Relaxed crystal structures

Ag2PtCl6 (R-3), relaxed in optB86b-vdW:
{"group": "R-3", "cell": {"a": 6.566, "c": 16.249}, "sites": [["Ag", "6c", 0, 0, 0.2822], ["Pt", "3a", 0, 0, 0], ["Cl", "18f", 0.0423, 0.3118, 0.0825]]}

CsAgCl2 (Cmcm), relaxed in optB86b-vdW:
{"group": "Cmcm", "cell": {"a": 4.346, "b": 19.152, "c": 5.606}, "sites": [["Cs", "4c", 0, 0.0849, 0.25], ["Ag", "4c", 0, 0.3019, 0.25], ["Cl", "4c", 0, 0.7248, 0.25], ["Cl", "4c", 0, 0.4333, 0.25]]}

Na2AgBr3 (P-3m1), relaxed in optB86b-vdW:
{"group": "P-3m1", "cell": {"a": 4.182, "c": 10.066}, "sites": [["Ag", "1a", 0, 0, 0], ["Br", "2d", "1/3", "2/3", 0.1588], ["Na", "2d", "2/3", "1/3", 0.3291], ["Br", "1b", 0, 0, 0.5]]}

Li2AgI3 (P-3m1), relaxed in optB86b-vdW:
{"group": "P-3m1", "cell": {"a": 4.253, "c": 10.375}, "sites": [["Ag", "1a", 0, 0, 0], ["I", "2d", "1/3", "2/3", 0.1717], ["Li", "2d", "2/3", "1/3", 0.3361], ["I", "1b", 0, 0, 0.5]]}

Na2AgBr3 (P4/nmm), relaxed in optB86b-vdW:
{"group": "P4/nmm", "origin": 2, "cell": {"a": 4.155, "c": 17.582}, "sites": [["Ag", "2c", 0.25, 0.25, 0.0825], ["Br", "2c", 0.25, 0.25, 0.2452], ["Na", "2c", 0.25, 0.25, 0.4156], ["Br", "2c", 0.25, 0.25, 0.5853], ["Na", "2c", 0.25, 0.25, 0.7559], ["Br", "2c", 0.25, 0.25, 0.9219]]}

Na2AgBr3 (P4/nmm), relaxed in optB86b-vdW:
{"group": "P4/nmm", "origin": 2, "cell": {"a": 4.183, "c": 18.515}, "sites": [["Ag", "2a", 0.75, 0.25, 0], ["Br", "2c", 0.25, 0.25, 0.2545], ["Na", "2c", 0.25, 0.25, 0.4167], ["Br", "2c", 0.25, 0.25, 0.5786], ["Na", "2c", 0.25, 0.25, 0.7356], ["Br", "2c", 0.25, 0.25, 0.9029]]}
